Relaxed structures: amorphous Sn68Si19W13 oxide

A learned potential made each cell by melting and quenching, and DFT then relaxed it at 0 K.

A cell of the glass, with its volume free (O68Si6Sn22W4), relaxed in r2SCAN+rVV10:
100
Lattice="11.015 0 0 0 11.015 0 0 0 11.015" pbc="T T T"
O 9.302 2.581 -0.001
O 6.252 10.893 0.122
Sn 1.536 3.909 0.17
O 8.506 9.218 0.202
O 6.41 3.057 0.266
O 3.452 7.696 0.341
Si 10.649 6.318 0.647
O 3.414 3.819 0.892
O 10.99 7.853 0.971
O 3.019 0.165 1.194
O 0.62 2.333 1.184
O 9.229 5.816 1.226
O 0.705 5.265 1.259
O 5.464 8.862 1.291
O 7.1 6.872 1.443
O 8.19 0.836 1.453
Sn 5.108 6.763 1.47
W 10.048 1.527 1.58
Sn 7.251 9.917 1.627
O 10.591 10.862 1.749
Sn 3.533 9.271 1.947
O 5.395 5.07 2.454
Sn 10.666 8.89 2.579
O 1.673 9.202 2.721
W 8.153 6.178 2.787
O 8.704 9.28 2.946
O 2.564 5.576 2.986
O 4.984 2.135 3.146
O 9.602 2.322 3.115
Sn 4.004 3.824 3.094
O 4.148 7.64 3.083
O 8.177 4.407 3.38
O 9.779 6.9 3.399
O 6.456 10.321 3.511
O 10.877 4.35 3.556
O 3.695 10.33 3.634
O 2.173 3.269 3.767
Si 1.396 4.696 3.793
O 7.278 7.197 4.008
O 0.509 0.568 4.192
Si 9.515 3.76 4.171
Sn 5.029 0.593 4.304
Sn 3.257 6.67 4.601
O 0.127 8.671 4.561
Sn 1.78 10.093 4.693
Sn 7.705 9.248 4.795
O 1.287 5.886 5.029
O 4.072 4.716 5.058
O 9.406 5.157 5.411
O 9.424 2.761 5.513
Sn 10.475 6.973 5.465
O 2.79 8.506 5.561
O 8.631 10.801 5.601
O 3.055 0.426 5.659
Sn 10.245 0.804 5.67
O 6.172 0.757 5.854
O 6.557 3.583 6.036
O 4.656 6.857 6.049
O 8.799 8.015 6.063
O 6.301 8.877 6.274
O 0.554 10.298 6.475
Sn 8.306 4.289 6.83
Sn 5.154 4.97 6.763
Sn 4.271 8.551 6.984
O 6.979 5.85 7.122
Si 3.474 0.709 7.177
O 4.167 2.132 7.238
Sn 6.189 2.057 7.343
O 10.963 6.797 7.397
Sn 7.423 7.775 7.586
O 4.512 10.461 7.578
O 10.591 1.353 7.684
O 8.137 2.683 8.108
O 3.999 5.741 8.232
O 2.324 0.528 8.311
O 9.752 4.624 8.251
Sn 0.477 10.671 8.382
O 5.605 3.784 8.504
O 2.821 8.093 8.512
Si 10.084 6.247 8.627
O 5.444 8.125 8.712
O 7.633 9.515 8.731
O 8.669 6.971 8.868
O 6.247 0.998 9.001
Sn 9.985 2.697 9.071
O 10.265 9.311 9.084
Sn 5.741 10.083 9.34
O 0.84 3.103 9.545
W 3.448 6.775 9.625
O 8.957 0.453 9.784
Si 8.9 9.823 9.784
O 2.217 5.595 10.045
O 3.818 10.142 10.012
O 3.571 2.072 10.11
O 10.775 6.13 10.058
O 0.991 0.113 10.316
Sn 4.867 3.78 10.385
W 2.778 0.5 10.469
O 4.976 5.835 10.609
Sn 7.421 1.515 10.687

A cell of the glass, with its volume free (O68Si6Sn22W4), relaxed in r2SCAN+rVV10:
100
Lattice="10.9738 0 0 0 10.9738 0 0 0 10.9738" pbc="T T T"
O 0.758 1.77 0.118
O 0.885 9.938 0.127
W 4.195 4.8 0.21
O 6.478 9.122 0.249
O 3.897 6.457 0.445
Si 7.3 7.718 0.357
O 0.866 6.482 0.46
Sn 9.933 9.454 0.628
O 7.255 0.662 0.735
O 2.121 4.316 0.737
O 8.765 7.936 1.046
Si 8.66 1.469 1.083
O 6.434 6.649 1.124
O 9.721 0.293 1.269
Sn 2.221 2.341 1.405
O 2.809 0.426 1.565
O 4.539 4.278 1.928
W 0.669 5.508 2.007
O 0.06 3.833 2.21
O 10.885 9.152 2.42
Sn 1.724 10.047 2.44
O 8.712 2.272 2.481
O 7.38 4.612 2.568
O 2.39 8.221 2.592
O 5.123 1.563 2.79
O 10.377 6.434 2.909
O 0.764 1.239 2.996
Sn 6.55 6.344 3.024
O 2.054 5.65 3.136
O 2.755 2.914 3.28
O 4.67 6.373 3.523
O 7.069 8.157 3.535
Sn 10.2 2.327 3.764
Sn 3.709 4.615 3.831
O 4.548 9.12 3.931
Si 7.741 3.99 3.999
Sn 10.274 8.132 4.053
O 6.599 10.816 4.091
Sn 3.16 7.652 4.308
Si 6.084 9.227 4.256
W 5.488 1.687 4.446
O 7.203 2.536 4.406
O 9.151 9.647 4.434
O 1.95 10.454 4.496
Sn 2.085 1.545 4.607
O 9.272 3.995 4.593
O 4.911 3.394 4.838
O 0.69 2.983 4.985
O 7.208 5.278 4.962
O 1.078 7.721 5.032
O 3.938 0.955 5.279
O 9.648 1.07 5.377
O 3.259 5.879 5.44
Sn 8.025 10.819 5.566
O 9.617 7.163 5.711
O 6.431 9.109 5.893
O 3.414 8.388 6.211
O 6.537 1.165 6.331
Sn 8.756 5.383 6.325
Sn 2.588 10.236 6.47
O 1.498 1.059 6.606
O 2.677 3.681 6.58
Sn 0.766 3.44 6.936
O 10.659 5.162 6.929
Sn 0.381 7.364 6.941
O 0.781 9.529 7.096
Sn 10.613 0.336 7.184
O 8.923 10.175 7.258
Sn 3.55 5.289 7.39
O 7.662 6.786 7.358
Sn 5.111 8.739 7.387
O 5.397 4.396 7.46
O 10.108 2.343 7.63
Sn 6.343 2.55 7.792
O 4.035 10.325 7.796
O 7.838 4.099 7.866
O 1.78 6.378 8.042
O 4.906 6.857 8.066
Sn 8.45 8.456 8.416
O 4.563 2.061 8.503
Sn 6.545 5.66 8.648
O 10.239 7.682 8.554
O 6.611 9.393 8.587
O 1.215 3.352 8.898
O 7.166 1.104 9.037
O 10.867 0.492 9.191
O 3.237 4.887 9.427
O 2.534 0.549 9.579
Sn 10.37 2.767 9.662
Si 3.933 1.356 9.788
Sn 1.248 5.272 9.783
O 7.522 7.106 9.817
O 8.676 9.825 9.996
O 10.347 4.709 10.12
O 5.784 4.657 10.232
W 6.749 10.709 10.198
O 4.991 0.166 10.282
Si 1.099 0.362 10.271
O 8.831 2.417 10.775
O 3.753 2.475 10.971

A cell of the glass, with its volume free (O66Si6Sn21W4), relaxed in r2SCAN+rVV10:
97
Lattice="10.8658 0 0 0 10.8658 0 0 0 10.8658" pbc="T T T"
Sn 3.988 0.445 0.133
Sn 5.633 6.799 0.053
W 0.763 4.889 0.257
O 1.823 0.505 0.394
Si 6.799 9.933 0.514
O 4.411 2.479 0.58
O 6.369 8.438 0.872
O 7.116 3.543 1.043
O 0.339 6.833 0.954
O 3.223 7.456 1.044
Sn 9.027 0.737 1.193
O 7.263 0.097 1.726
Sn 5.041 4.164 1.662
O 6.003 5.892 1.742
O 10.575 10.642 1.867
O 4.443 10.702 1.946
Si 1.189 0.386 1.955
O 3.068 5.104 2.091
O 0.572 4.607 2.152
O 9.019 5.408 2.321
O 1.287 1.896 2.438
O 9.129 2.331 2.476
W 8.133 3.866 2.461
Si 3.037 6.728 2.505
O 2.054 10.153 2.779
Sn 10.681 6.618 2.95
Sn 2.124 3.511 3.09
O 4.145 3.207 3.223
O 1.711 7.066 3.325
O 9.568 8.169 3.285
Si 3.57 10.5 3.289
O 6.651 4.172 3.483
O 4.325 6.986 3.453
O 6.921 8.853 3.822
O 3.46 0.972 4.147
O 6.742 1.635 4.145
O 4.283 9.372 4.214
W 5.535 7.989 4.495
O 9.742 0.077 4.684
O 8.775 3.762 4.655
Sn 4.913 2.083 4.819
O 1.241 3.267 4.794
Sn 8.804 9.102 4.829
O 10.548 5.875 4.92
O 6.384 6.42 4.891
Sn 8.293 1.461 5.343
Sn 7.058 4.61 5.467
O 5.191 3.977 5.57
Sn 10.546 3.906 5.678
O 2.631 5.398 5.739
O 7.698 10.494 6.048
O 2.021 10.647 6.013
O 8.341 7.636 6.146
O 10.636 8.845 6.065
O 10.033 2.009 6.328
O 3.351 2.675 6.316
O 5.635 8.45 6.33
Sn 0.139 0.066 6.424
O 5.045 0.792 6.402
O 7.319 2.825 6.602
Sn 10.173 6.972 6.598
W 3.739 4.574 6.761
Sn 3.156 0.857 7.247
O 7.594 5.487 7.189
O 4.88 5.922 7.261
O 10.255 5 7.363
Sn 6.222 10.395 7.429
Sn 6.463 7.118 7.707
O 4.235 9.94 7.966
O 1.232 1.105 8.066
Si 6.866 2.622 8.21
O 9.939 10.569 8.178
O 2.784 4.29 8.295
O 7.003 1.037 8.446
O 5.392 3.299 8.367
O 7.267 8.903 8.379
O 9.695 7.142 8.627
O 2.312 8.021 8.609
Sn 8.734 5.15 8.901
Si 3.699 8.762 8.935
O 7.979 3.372 9.109
Sn 9.168 9.011 9.146
O 3.568 1.409 9.211
O 4.956 7.728 9.2
O 7.192 6.376 9.57
Sn 0.441 0.436 9.722
Sn 3.837 3.379 9.716
O 1.636 5.972 9.993
O 0.189 9.273 10.142
O 3.224 9.486 10.337
O 10.009 4.638 10.391
O 5.754 10.638 10.373
O 9.951 1.568 10.545
O 4.602 5.002 10.63
Sn 1.674 7.937 10.601
O 8.368 9.892 10.719
O 1.839 3.503 10.761

A cell of the glass, with its volume free (O66Si6Sn21W4), relaxed in r2SCAN+rVV10:
97
Lattice="10.9153 0 0 0 10.9153 0 0 0 10.9153" pbc="T T T"
O 2.265 7.239 0.176
Sn 7.953 7.443 0.196
O 9.606 8.528 0.176
O 4.493 10.799 0.316
O 0.848 0.53 0.363
O 9.445 2.364 0.39
O 9.259 5.451 0.459
O 3.058 2.512 0.589
O 4.631 7.994 1.009
Sn 2.777 0.45 1.058
Sn 10.09 0.741 1.424
W 2.315 4.185 1.36
O 3.425 5.524 1.588
O 8.483 10.625 1.607
Sn 9.525 3.923 1.776
O 0.648 4.792 1.811
W 3.026 7.693 1.823
O 7.275 8.214 1.877
O 2.54 9.424 1.877
O 7.593 3.781 2.063
O 10.679 2.291 2.647
Si 8.211 9.334 2.584
O 1.216 7.362 2.803
O 2.552 3.425 2.949
O 0.245 10.681 2.875
O 2.824 0.999 2.986
O 9.48 8.543 3.16
O 5.087 3.934 3.404
O 3.854 7.262 3.415
O 9.59 4.901 3.547
O 7.385 10.1 3.805
Sn 7.074 4.015 3.916
Sn 0.36 8.953 3.85
O 5.423 1.17 4.027
Sn 1.016 1.254 4.011
Sn 0.459 5.674 3.958
Sn 3.919 2.458 4.197
O 6.425 5.943 4.323
Sn 4.354 5.636 4.504
O 7.898 2.259 4.582
O 2.294 5.384 4.704
O 1.676 10.357 4.968
W 6.504 0.134 5.121
O 0.23 7.301 5.09
O 2.175 2.306 5.228
O 10.44 1.379 5.363
O 5.38 9.759 5.56
Sn 9.366 3.147 5.719
O 0.135 4.305 5.662
O 10.222 9.454 5.693
O 4.106 3.913 5.752
O 7.872 4.524 5.846
O 8.775 7.19 6.147
O 4.909 6.68 6.163
Sn 7.027 6.395 6.262
Si 10.174 7.902 6.292
Sn 2.103 4.124 6.392
O 7.88 10.673 6.418
Si 2.233 10.361 6.516
O 5.877 1.259 6.582
O 3.427 0.51 6.797
O 2.775 8.872 6.773
Sn 9.931 0.182 6.956
Sn 4.608 8.373 7.137
O 9.057 2.055 7.356
O 6.601 8.194 7.388
O 1.008 10.814 7.52
O 2.534 5.746 7.553
O 0.151 7.665 7.582
Si 4.756 0.864 7.665
O 1.76 2.972 7.93
O 6.502 5.438 8.015
O 9.304 9.52 8.207
Sn 7.352 9.901 8.364
O 5.174 10.267 8.35
O 4.672 2.069 8.702
O 4.038 7.756 9.046
O 10.444 0.869 9.144
O 9.703 4.063 9.08
O 7.566 0.696 9.322
O 8.774 6.7 9.282
Si 0.963 0.136 9.443
Sn 8.83 2.228 9.361
Sn 2.979 2.757 9.424
Sn 2.362 6.205 9.401
Sn 10.47 8.255 9.36
O 2.463 0.778 9.564
W 6.099 4.806 9.602
O 4.316 4.54 9.666
O 0.301 6.286 9.716
O 1.085 9.453 9.698
Si 9.781 5.478 9.802
O 7.098 3.38 9.87
O 6.802 8.838 10.047
Sn 4.851 9.132 10.311
O 1.955 4.373 10.367
O 6.467 6.049 10.835

A cell of the glass, with its volume free (O66Si6Sn21W4), relaxed in r2SCAN+rVV10:
97
Lattice="11.0179 0 0 0 11.0179 0 0 0 11.0179" pbc="T T T"
Si 10.642 5.601 0.065
Si 10.861 8.403 0.29
O 4.711 1.385 0.492
O 3.605 6.633 0.466
O 9.932 7.004 0.547
O 9.758 9.565 0.523
O 1.974 2.829 0.957
W 8.39 10.741 1.045
O 3.769 9.709 1.1
O 7.537 3.279 1.194
O 4.615 3.923 1.309
O 10.652 4.611 1.4
O 0.955 8.342 1.445
Sn 7.736 7.263 1.483
O 9.552 0.957 1.745
Sn 5.953 2.304 1.788
Sn 4.306 5.753 2.048
O 6.971 0.561 2.124
W 1.123 3.833 2.119
O 7.647 9.215 2.07
Sn 2.216 9.63 2.222
O 1.083 0.188 2.331
O 2.275 5.098 2.526
O 6.212 6.261 2.477
O 8.706 6.51 3.033
O 5.039 9.857 3.393
Sn 10.554 0.432 3.462
O 5.212 2.443 3.545
O 0.379 2.91 3.479
O 4.015 6.714 3.799
Sn 6.878 10.419 3.823
O 2.506 9.086 4.125
O 8.907 10.38 4.138
Sn 7.411 5.629 4.241
O 2.322 1.074 4.611
O 8.119 3.752 4.554
O 2.905 3.773 4.72
Sn 4.486 8.557 4.734
O 9.899 1.56 5.009
O 5.698 4.756 5.038
O 10.608 5.327 5.05
O 6.622 8.788 5.128
O 0.163 10.39 5.149
O 6.932 0.844 5.171
Sn 10.08 3.487 5.187
Sn 6.151 2.649 5.25
Sn 3.747 5.518 5.475
O 1.977 6.315 5.666
W 2.634 2.344 5.802
Sn 2.011 10.203 5.829
O 7.781 6.617 5.927
Si 0.467 6.191 6.136
O 4.351 2.065 6.231
O 10.818 7.651 6.233
Sn 9.395 10.918 6.163
Si 7.521 8.154 6.346
O 3.95 9.775 6.278
O 4.472 7.251 6.35
O 0.955 3.161 6.506
O 8.801 9.104 6.672
O 2.011 0.838 7.075
O 9.383 3.391 7.149
O 6.733 3.123 7.172
O 3.904 4.497 7.173
O 8.301 0.941 7.381
O 1.756 9.054 7.481
O 0.328 5.65 7.698
Si 8.128 2.456 7.782
O 6.687 8.228 7.754
Sn 3.703 8.386 7.924
O 10.617 10.578 7.925
Sn 10.681 8.517 7.975
Sn 5.532 4.707 8.182
Sn 10.985 3.867 8.33
O 7.466 5.265 8.63
O 8.951 7.481 8.775
Sn 1.159 0.635 8.866
O 5.392 6.555 9.036
O 2.705 7.07 8.985
O 4.541 9.65 9.166
W 7.22 7.176 9.251
O 3.154 1.519 9.45
O 0.341 2.328 9.409
O 8.314 2.576 9.354
O 5.654 3.568 9.815
O 3.063 4.58 9.758
O 0.313 8.306 9.797
O 9.887 4.724 9.961
Si 2.705 6.097 10.232
Sn 7.671 4.052 10.414
O 1.698 10.543 10.37
Sn 3.708 10.812 10.489
O 7.756 0.225 10.571
Sn 3.808 3.003 10.625
O 7.1 8.247 10.714
O 1.165 5.862 10.782
O 7.525 5.947 10.975

A cell of the glass, with its volume free (O66Si6Sn21W4), relaxed in r2SCAN+rVV10:
97
Lattice="10.9952 0 0 0 10.9952 0 0 0 10.9952" pbc="T T T"
O 0.898 0.685 0.025
Sn 8.675 2.95 0.038
O 7.723 7.407 0.011
O 0.327 5.632 0.218
O 8.313 4.838 0.278
Si 7.151 5.943 0.257
O 10.663 2.954 0.408
O 8.579 10.088 0.442
O 6.017 0.232 0.519
Sn 9.415 8.346 0.499
O 4.734 8.827 0.499
O 4.493 3.991 0.903
O 0.252 9.202 1.446
O 7.787 2.105 1.492
O 2.526 10.241 1.547
W 0.605 0.099 1.696
Sn 1.209 3.331 1.742
O 6.323 5.76 1.729
Sn 7.682 0.169 1.84
Si 10.956 6.02 1.753
Sn 4.621 10.334 1.803
O 9.71 6.995 1.932
O 9.91 0.449 2.196
O 1.385 6.66 2.302
W 4.873 4.889 2.42
O 4.601 1.169 2.565
O 1.393 1.564 2.553
O 10.841 4.595 2.591
Sn 2.032 8.603 2.609
O 6.484 9.756 2.766
O 2.641 4.157 2.91
O 3.93 6.238 3.092
O 4.016 8.987 3.239
O 5.427 3.745 3.661
O 1.046 10.192 3.668
O 7.237 1.115 3.823
O 9.916 2.577 4.104
Sn 2.089 5.702 4.126
Sn 5.273 1.706 4.309
O 1.912 7.748 4.386
Sn 5.631 8.877 4.48
O 8.397 4.875 4.641
O 6.09 6.94 4.578
O 0.139 5.723 4.847
O 3.238 1.878 4.923
W 10.074 4.252 4.917
O 9.714 10.446 4.937
Sn 8.816 1.16 4.956
Si 0.331 10.401 5.109
O 5.006 10.872 5.132
O 1.09 3.425 5.394
O 0.818 0.812 5.783
Sn 7.183 5.972 5.92
O 2.681 5.902 6.016
O 8.613 7.39 6.036
O 5.731 2.68 6.082
O 6.775 9.412 6.121
W 2.08 2.185 6.204
O 4.053 8.688 6.24
O 0.626 9.194 6.189
Sn 2.27 7.804 6.32
O 9.822 3.781 6.598
O 8.303 1.328 6.81
O 5.169 5.289 6.845
O 3.296 3.412 6.979
Si 7.786 8.438 6.966
Sn 4.645 10.409 7.03
Si 4.888 3.67 7.051
O 3.04 0.603 7.367
O 7.514 4.754 7.481
O 6.742 7.33 7.663
Sn 8.178 2.986 7.785
O 8.8 9.247 7.923
O 1.475 7.92 8.137
Sn 10.735 9.074 8.144
O 1.376 2.329 8.336
O 5.946 10.915 8.345
O 5.233 3.306 8.623
O 0.654 5.267 8.56
Sn 5.209 6.412 8.575
O 0.346 10.808 8.622
O 4.341 8.119 8.913
Sn 2.036 0.603 9.227
O 9.55 3.142 9.193
O 3.403 5.569 9.275
O 7.346 2.196 9.586
Sn 0.426 3.631 9.563
O 3.293 10.189 9.721
Sn 5.672 1.131 9.815
Sn 1.319 6.668 9.754
O 10.578 7.972 9.87
Sn 3.831 3.793 10.027
O 3.767 1.746 10.094
O 6.001 5.564 10.158
Si 3.692 8.724 10.287
O 2.021 3.594 10.874
O 2.448 7.825 10.871
